Relaxed surfaces of Ba3Nb2O8 (R-3m)

Miller indices refer to the conventional cell with roughly a = 6.0 Å, c = 21.3 Å. A slab's termination, or an adsorbate's site, needn't be the most stable one. Unless it was free, the lattice is the bulk crystal's, which may come from another functional.

A (12-38) slab (21 Ba, 14 Nb and 56 O atoms), relaxed in r2SCAN with the first 39 atoms held:
91
Lattice="9.985 0 0 2.6246 14.2496 0 0 0 28.9918" pbc="T T F"
O 3.814 10.996 12.198
Ba 5.661 0.345 12.257
O 9.856 5.74 12.334
O 6.176 12.859 12.337
Nb 5.375 4.066 12.513
O 2.479 7.73 12.678
Ba 5.249 7.869 12.903
O 8.02 8.008 13.129
Nb 5.123 11.672 13.293
Ba 2.213 1.143 13.549
O 4.322 2.879 13.47
O 10.627 9.998 13.473
O 6.685 4.742 13.609
O 7.494 1.292 13.79
Ba 1.98 4.891 13.85
O 9.856 3.156 13.93
O 6.176 10.286 13.927
Nb 1.695 8.612 14.106
O 8.783 12.276 14.271
Ba 11.554 12.415 14.496
O 4.34 12.554 14.721
Nb 8.804 1.969 14.886
O 4.322 0.295 15.065
Ba 8.518 5.689 15.142
O 10.627 7.425 15.062
O 3.005 9.288 15.201
O 3.814 5.838 15.383
Ba 8.285 9.437 15.442
O 9.856 0.582 15.519
O 6.176 7.702 15.522
Nb 8 13.158 15.699
O 2.479 2.572 15.863
Ba 5.249 2.711 16.089
O 8.02 2.851 16.314
Nb 5.123 6.515 16.478
O 10.627 4.841 16.658
Ba 4.838 10.235 16.735
O 6.947 11.971 16.655
O 9.309 13.834 16.794
O 5.919 7.729 8.224
O 5.086 10.737 8.964
Ba 5.689 5.308 9.144
O 1.385 1.618 9.16
O 3.349 4.076 9.231
Nb 5.432 8.99 9.448
O 12.314 12.655 9.67
Ba 4.811 13.233 9.827
Nb 2.558 2.603 10.113
O 3.84 8.248 10.161
Ba 2.156 6.219 10.527
O 7.909 0.906 10.566
Ba 2.065 10.12 10.631
O 7.635 5.976 10.652
O 9.909 8.2 10.729
O 3.557 1.232 10.907
O 6.66 8.989 10.866
Nb 11.517 13.679 10.996
O 6.172 3.267 11.075
Ba 8.83 3.279 11.439
O 1.615 3.463 11.487
Nb 8.747 7.076 11.648
O 10.314 12.492 11.791
O 4.335 5.481 11.856
Ba 8.392 10.591 12.075
O 2.901 14.135 12.172
O 10.222 10.695 16.82
Ba 4.732 14.239 16.917
O 6.164 5.1 17.136
O 2.81 12.338 17.201
Nb 1.751 3.505 17.343
O 8.883 7.117 17.505
Ba 1.668 7.302 17.553
O 4.327 7.313 17.916
Nb 11.591 11.151 17.996
O 3.839 1.591 18.126
O 6.941 9.349 18.085
O 0.59 2.38 18.263
O 2.863 4.604 18.34
Ba 8.434 0.46 18.361
O 2.589 9.674 18.426
Ba 8.343 4.362 18.465
O 6.658 2.332 18.831
Nb 7.94 7.977 18.879
Ba 8.313 11.597 19.164
O 10.794 12.175 19.322
Nb 5.067 1.591 19.544
Ba 4.81 5.273 19.848
O 7.149 6.504 19.761
O 9.114 8.962 19.832
O 8.037 14.093 20.028
O 4.579 2.851 20.768

A (10-11) slab (18 Ba, 12 Nb and 48 O atoms), relaxed in r2SCAN with the first 28 atoms held:
78
Lattice="7.9343 0 0 -3.303 11.2043 0 0 0 31.0942" pbc="T T F"
Ba 2.316 2.322 12.998
Ba 4.631 7.925 12.998
Ba 6.429 3.902 14.014
Ba 0.811 9.504 14.014
O 4.642 1.361 14.185
O -0.976 6.963 14.185
O -0.011 1.641 14.365
O 1.149 4.448 14.365
O 2.305 7.243 14.365
O 3.465 10.05 14.365
O 4.122 4.855 14.628
O -1.496 10.458 14.628
Nb 2.474 5.537 15.066
Nb -3.145 11.139 15.066
Nb 4.473 1.431 16.028
Nb -1.146 7.033 16.028
O 2.825 2.112 16.467
O 5.14 7.714 16.467
O 5.798 2.52 16.729
O -0.976 5.326 16.729
O 0.179 8.122 16.729
O 1.339 10.929 16.729
O 7.923 0.005 16.909
O 2.305 5.607 16.909
Ba 0.518 3.066 17.08
Ba 2.833 8.668 17.08
Ba 4.631 4.645 18.096
Ba -0.987 10.247 18.096
Ba 7.887 0.016 8.463
Ba -1.492 7.173 9.04
O -1.078 10.175 9.041
Ba 4.034 1.832 9.137
O 1.495 2.275 9.139
O 4.366 4.586 9.153
O -0.119 4.959 9.236
O 4.099 8.511 9.243
O 2.18 10.662 9.288
O 6.609 2.105 9.389
O 1.021 7.768 9.484
Nb 0.07 3.259 9.844
Nb 2.394 8.908 9.896
Nb -1.117 10.34 10.876
Nb 4.439 4.812 10.951
O -2.791 11.061 11.179
O 5.852 5.946 11.413
O 3.464 0.335 11.504
O 4.617 3.077 11.648
O 0.131 3.344 11.704
O 2.96 5.603 11.696
O -0.968 8.698 11.703
O 2.409 9.039 11.751
Ba 0.571 6.339 11.913
Ba 6.13 0.741 11.99
Ba 6.436 0.624 19.105
Ba 0.758 6.23 19.181
O 6.854 3.531 19.343
O 2.297 3.872 19.391
O -1.631 6.967 19.398
O 1.198 9.226 19.39
O 4.646 9.492 19.446
O 1.168 1.03 19.591
O 3.411 6.624 19.681
O 4.119 1.508 19.915
Nb 4.823 7.758 20.144
Nb 2.446 2.23 20.219
Nb -1.066 3.661 21.198
Nb 1.259 9.311 21.251
O 0.308 4.802 21.61
O 2.654 10.464 21.705
O 7.083 1.907 21.806
O 5.164 4.059 21.851
O 1.448 7.61 21.858
O 4.896 7.984 21.941
O -0.167 10.295 21.955
Ba -2.706 10.738 21.957
O 2.406 2.395 22.054
Ba 2.82 5.397 22.054
Ba 4.679 1.349 22.631

A (01-15) slab (12 Ba, 8 Nb and 32 O atoms), relaxed in r2SCAN with the first 20 atoms held:
52
Lattice="6.0619 0 0 3.0309 11.2809 0 0 0 28.4045" pbc="T T F"
O 3.031 3.142 12.015
Ba 3.031 5.825 12.533
Nb 6.062 8.015 12.453
Ba 3.031 10.347 12.545
Nb 3.031 1.397 12.638
Ba 6.062 3.588 12.557
O 6.062 6.27 13.076
O 1.518 1.11 13.668
O 4.543 1.11 13.668
O 6.062 9.174 13.877
O 3.031 7.447 14.527
O 1.518 4.231 14.736
O 4.543 4.231 14.736
O 3.031 10.351 15.329
Ba 6.062 1.753 15.847
Nb 3.031 3.943 15.766
Ba 6.062 6.275 15.859
Ba 6.062 10.797 15.871
Nb 3.031 8.607 15.952
O 3.031 2.199 16.39
O 6.062 4.343 8.025
O 1.588 1.138 8.387
O 4.474 1.138 8.387
O 6.062 7.412 8.628
Ba 6.062 10.245 9.071
Nb 6.062 0.805 9.244
Ba 3.031 3.194 9.16
Nb 6.062 5.639 9.261
Ba 3.031 7.626 9.437
O 3.031 10.226 9.522
O 1.562 5.356 10.265
O 4.5 5.356 10.265
O 6.062 1.643 10.888
O 3.031 0.129 11.297
O 4.514 8.286 11.465
O 7.61 8.286 11.465
O 4.579 8.335 16.94
O 7.545 8.335 16.94
O 3.031 5.212 17.108
O 6.062 3.698 17.517
O 4.593 11.266 18.139
O 7.531 11.266 18.139
O 6.062 6.395 18.882
Ba 6.062 8.995 18.968
Nb 3.031 10.982 19.143
Ba 3.031 2.146 19.245
Nb 6.062 4.535 19.161
Ba 3.031 6.376 19.333
O 3.031 9.21 19.777
O 1.588 4.202 20.018
O 4.474 4.202 20.018
O 6.062 0.998 20.379

A (22-43) slab (21 Ba, 14 Nb and 56 O atoms), relaxed in r2SCAN with the first 39 atoms held:
91
Lattice="10.4995 0 0 1.7499 14.5604 0 0 0 28.5522" pbc="T T F"
Ba 3.5 9.867 12.198
O 2.623 3.273 12.347
O 7.873 3.274 12.341
O 8.753 10.553 12.344
Nb 10.499 11.158 12.472
O 3.5 12.381 12.733
Ba 7 12.668 12.794
O 10.499 12.954 12.855
Nb 3.5 14.178 13.115
O 3.496 0.221 13.244
O 4.377 7.501 13.247
O 9.626 7.502 13.241
Ba 8.75 0.908 13.39
Ba 5.25 2.271 13.68
O 10.503 2.958 13.826
O 6.123 10.237 13.829
O 11.373 10.239 13.823
Nb 1.75 3.562 13.955
O 5.25 4.786 14.215
Ba 8.75 5.072 14.276
O 1.75 5.358 14.337
Nb 5.25 6.582 14.597
O 6.996 7.186 14.726
O 2.627 14.467 14.723
O 7.876 14.466 14.729
Ba 1.75 7.873 14.872
Ba 8.75 9.236 15.162
O 2.623 2.643 15.305
O 7.873 2.642 15.311
O 3.503 9.922 15.308
Nb 5.25 10.527 15.437
O 8.75 11.75 15.697
Ba 1.75 12.037 15.758
O 5.25 12.323 15.819
Nb 8.75 13.547 16.08
O 4.377 6.871 16.205
O 9.626 6.87 16.211
O 10.496 14.151 16.208
Ba 3.5 0.277 16.354
O 6.822 11.078 8.301
O 6.073 0.773 8.927
O 3.813 11.897 9.019
Ba 9.11 10.424 9.17
Nb 5.56 11.598 9.521
O 8.017 4.066 9.623
O 9.501 12.815 9.777
Nb 7.22 0.03 10.104
Ba 1.762 13.141 10.064
O 8.899 0.827 10.216
Ba 4.016 1.136 10.406
O 9.476 8.127 10.401
O 6.135 13.143 10.407
Ba 10.139 3.016 10.742
O 5.633 10.233 10.815
O 5.165 3.428 10.904
O 11.459 10.845 10.918
Nb 6.884 4.184 11.013
O 10.69 5.423 11.371
O 6.483 5.932 11.524
Ba 3.564 5.594 11.627
Nb 10.545 7.24 11.63
O 6.363 0.403 11.743
O 0.949 0.496 11.68
O 1.821 7.769 11.823
Ba 7.141 8.409 11.975
Ba 10.358 1.735 16.577
O 5.179 2.375 16.729
O 11.136 9.74 16.809
Nb 6.954 2.904 16.923
Ba 3.436 4.549 16.926
O 6.05 9.648 16.872
O 0.516 4.212 17.029
O 6.81 4.721 17.181
Nb 10.615 5.96 17.539
O 1.835 6.716 17.648
O 7.79 13.859 17.634
O 3.116 14.472 17.737
Ba 7.36 7.128 17.81
Ba 2.983 9.008 18.146
O 2.615 11.561 18.145
O 8.023 2.017 18.151
O 8.6 9.317 18.336
Nb 10.279 10.114 18.449
Ba 6.987 11.564 18.488
O 9.749 11.889 18.775
O 9.483 6.078 18.929
Nb 3.189 13.106 19.031
Ba 10.139 14.28 19.382
O 4.937 12.807 19.533
O 11.426 9.371 19.625
O 1.928 13.627 20.251

A (11-23) slab (12 Ba, 8 Nb and 32 O atoms), relaxed in r2SCAN with the first 24 atoms held:
52
Lattice="7.9343 0 0 2.3157 10.2409 0 0 0 28.6428" pbc="T T F"
O 3.292 10.017 12.08
Nb 3.461 8.188 12.322
O 6.785 4.743 12.382
O 7.945 9.863 12.376
O 3.812 4.52 12.812
Ba 3.303 1.047 12.927
O 5.109 7.815 13.042
O 0.976 2.472 13.478
Nb 5.46 4.148 13.532
O 2.137 7.592 13.472
O 5.63 2.319 13.774
Ba 7.417 7.293 14.049
Ba 7.123 0.183 14.594
O 8.911 5.158 14.869
Nb 1.146 3.329 15.111
O 5.63 5.005 15.165
O 6.785 10.126 15.171
O 3.812 9.903 15.601
Ba 3.303 6.43 15.716
O 2.794 2.956 15.83
O 7.755 2.733 16.261
O 8.911 7.854 16.266
Nb 5.46 9.53 16.32
O 5.63 7.701 16.562
O 2.992 1.728 8.116
Ba 3.848 10.068 9.179
O 3.091 4.629 9.381
Nb 3.348 2.805 9.538
O 9.123 9.86 9.745
O 6.048 9.429 10.173
O 5.05 2.753 10.343
Ba 5.351 5.747 10.378
O 1.976 2.248 10.7
O 3.359 7.306 10.707
Nb 7.77 9.037 10.709
O 7.84 7.181 10.926
Ba 7.236 1.821 11.403
Ba 1.583 5.187 11.584
Ba 5.023 2.29 17.059
Ba 7.304 5.655 17.24
O 6.7 0.296 17.717
O 3.247 0.171 17.936
O 4.63 5.229 17.943
Nb 9.086 8.681 17.934
Ba 1.255 1.73 18.264
O 1.556 4.724 18.3
O 2.874 8.288 18.47
O 7.733 7.858 18.898
Nb 3.258 4.672 19.104
O 3.515 2.847 19.261
Ba 5.074 7.65 19.464
O 3.614 5.749 20.527

A (11-29) slab (18 Ba, 12 Nb and 48 O atoms), relaxed in r2SCAN with the first 34 atoms held:
78
Lattice="10.4995 0 0 -1.7499 11.5492 0 0 0 29.3422" pbc="T T F"
Ba 1.75 3.77 12.254
Nb 0 7.829 12.521
O 4.377 2.146 12.634
O 9.626 2.141 12.637
O 0.873 6.257 12.967
O 6.123 6.252 12.971
Nb 0 0.57 13.083
Ba 8.75 4.629 13.351
O 3.5 8.6 13.506
O 1.746 0.95 13.57
Ba 7 8.781 13.737
O 3.503 5.062 13.904
O 0 8.961 13.967
Ba 7 1.383 14.123
Nb 5.25 5.442 14.39
O 2.627 11.304 14.506
O 7.876 11.309 14.502
O 0.873 3.866 14.84
O 6.123 3.871 14.836
Nb 3.5 9.732 14.952
Ba 3.5 2.242 15.22
O 8.75 6.214 15.375
O 5.246 10.113 15.439
Ba 1.75 6.394 15.605
O 8.753 2.675 15.772
O 5.25 6.575 15.836
Ba 0 10.546 15.991
Nb 0 3.056 16.259
O 2.627 8.923 16.371
O 7.876 8.918 16.375
O 0.873 1.485 16.705
O 6.123 1.48 16.709
Nb 8.75 7.346 16.821
Ba 7 11.405 17.088
O -0.535 3.697 8.438
O 9.161 6.708 8.988
Nb -0.264 5.211 9.414
O 6.51 11.009 9.395
Ba 8.761 9.23 9.757
O 5.704 1.832 9.916
Ba 8.518 2.05 9.995
O 1.467 5.441 10.085
O 3.647 9.75 10.342
Ba 6.983 6.028 10.528
Nb 5.421 10.177 10.64
O 4.55 4.632 10.717
O 6.289 8.53 10.848
O 9.32 4.614 10.909
O 0.824 8.708 11.119
Nb 5.295 3.003 11.236
Ba 3.226 7.146 11.199
O -1.588 11.022 11.606
O 6.995 3.382 11.857
O 8.739 7.514 12.031
Ba 1.939 11.037 11.964
O 5.522 11.101 12.242
O 3.228 4.074 17.101
O 0.01 7.661 17.311
Ba 6.811 4.137 17.378
O 3.505 0.244 17.485
O -0.162 4.153 17.736
Nb 5.204 0.622 18.106
Ba 5.523 8.029 18.143
O 7.926 6.467 18.223
O -0.57 10.561 18.434
O 2.46 6.645 18.495
O 4.199 10.542 18.625
Nb 3.329 4.998 18.702
Ba 1.767 9.147 18.814
O 5.102 5.425 19.001
Ba 1.982 1.576 19.347
O 7.282 9.734 19.257
O 4.795 1.793 19.426
Ba -0.011 5.945 19.586
O 2.24 4.166 19.947
Nb -1.486 9.964 19.928
O -0.412 8.467 20.354
O -1.214 11.477 20.904

A (0 1 -1 11) slab (18 Ba, 12 Nb and 48 O atoms), relaxed in r2SCAN with the first 32 atoms held:
78
Lattice="6.0619 0 0 3.0309 20.5239 0 0 0 28.3531" pbc="T T F"
O 3.031 0.119 12.326
Nb 3.031 3.835 12.285
O 3.031 5.688 12.259
Nb 3.031 15.082 12.425
O 3.031 18.798 12.384
O 3.031 13.23 12.452
Ba 6.062 5.935 12.916
O 1.518 3.231 13.168
O 4.543 3.231 13.168
Ba 6.062 17.259 13.266
O 4.549 10.763 13.364
O 7.574 10.763 13.364
Ba 3.031 8.059 13.616
O 6.062 0.764 14.08
O 3.031 15.719 14.148
Nb 3.031 19.436 14.107
Nb 6.062 10.158 14.246
O 6.062 13.875 14.206
O 6.062 8.306 14.273
Ba 3.031 1.011 14.737
O 4.543 18.831 14.989
O 7.58 18.831 14.989
Ba 3.031 12.335 15.087
O 1.518 5.839 15.186
O 4.543 5.839 15.186
Ba 6.062 3.136 15.437
Nb 6.062 14.512 15.928
O 6.062 16.364 15.901
O 3.031 8.951 16.027
O 6.062 10.796 15.969
O 3.031 3.382 16.094
Nb 3.031 5.235 16.068
O 1.617 4.996 8.025
O 4.444 4.996 8.025
Ba 3.031 2.811 8.155
Nb 6.062 4.595 8.824
O 6.062 8.267 8.799
O 6.062 2.758 8.926
Ba 3.031 6.645 9.604
O 4.497 20.434 9.734
O 7.627 20.434 9.734
Ba 3.031 18.2 10.014
Nb 6.062 9.004 10.422
O 6.062 10.896 10.424
O 6.062 5.331 10.52
O 3.031 3.134 10.581
Nb 6.062 19.974 10.607
O 6.062 18.143 10.692
Ba 6.062 1.61 11.305
O 1.58 8.44 11.276
O 4.482 8.44 11.276
Ba 3.031 10.769 11.264
O 4.554 15.595 11.544
O 7.57 15.595 11.544
Ba 6.062 13.29 11.78
Ba 3.031 16.304 16.573
O 4.539 13.999 16.809
O 7.585 13.999 16.809
Ba 6.062 7.46 17.048
O 1.58 0.63 17.077
O 4.482 0.63 17.077
Ba 6.062 18.825 17.089
Nb 3.031 9.62 17.746
O 3.031 11.451 17.661
O 6.062 3.739 17.833
O 3.031 5.936 17.772
Nb 6.062 0.066 17.931
O 3.031 18.698 17.929
Ba 6.062 11.394 18.339
O 1.466 9.16 18.619
O 4.596 9.16 18.619
Ba 3.031 2.425 18.749
O 6.062 6.312 19.427
Nb 6.062 4.475 19.529
O 6.062 0.803 19.554
Ba 3.031 6.259 20.198
O 1.617 4.075 20.328
O 4.444 4.075 20.328

A (01-18) slab (15 Ba, 10 Nb and 40 O atoms), relaxed in r2SCAN with the first 25 atoms held:
65
Lattice="6.0619 0 0 0 15.7062 0 0 0 28.3785" pbc="T T F"
O 3.031 7.433 12.151
Nb 3.031 5.597 12.392
O 1.512 12.603 12.66
O 4.549 12.603 12.66
Ba 0 7.755 12.775
O 3.031 1.91 12.864
O 0 0.085 13.135
Ba 3.031 9.946 13.224
O 1.518 5.099 13.338
O 4.543 5.099 13.338
Nb 0 12.104 13.607
O 0 10.268 13.848
Ba 3.031 14.364 14.189
O 0 2.754 14.531
Nb 0 0.918 14.772
O 1.518 7.924 15.04
O 4.543 7.924 15.04
Ba 3.031 3.076 15.155
O 0 12.937 15.244
O 3.031 11.112 15.515
Ba 0 5.267 15.604
O 1.512 0.419 15.718
O 4.549 0.419 15.718
Nb 3.031 7.425 15.987
O 3.031 5.589 16.228
O 1.621 6.287 8.141
O 4.441 6.287 8.141
Ba 3.031 4.073 8.427
O 0 9.483 8.492
Nb 0 5.855 8.92
O 0 4.024 8.975
Ba 3.031 8.118 9.363
O 0 12.367 9.7
Nb 0 10.497 9.967
O 1.499 1.509 10.295
O 4.563 1.509 10.295
Ba 3.031 12.383 10.574
O 0 6.386 10.694
O 3.031 4.631 10.817
Ba 0 14.972 10.757
O 1.568 10.03 10.887
O 4.494 10.03 10.887
Nb 3.031 1.095 11.213
O 3.031 14.916 11.343
Ba 0 3.425 11.65
Ba 0 9.597 16.729
O 3.031 13.812 17.035
Nb 3.031 11.927 17.165
O 1.568 2.992 17.492
O 4.494 2.992 17.492
O 3.031 8.391 17.562
Ba 0 13.756 17.621
O 0 6.636 17.684
Ba 3.031 0.639 17.805
O 1.499 11.513 18.083
O 4.563 11.513 18.083
Nb 0 2.525 18.412
O 0 0.655 18.678
Ba 3.031 4.904 19.016
O 0 8.998 19.404
Nb 0 7.167 19.459
O 0 3.539 19.887
Ba 3.031 8.949 19.952
O 1.621 6.735 20.238
O 4.441 6.735 20.238
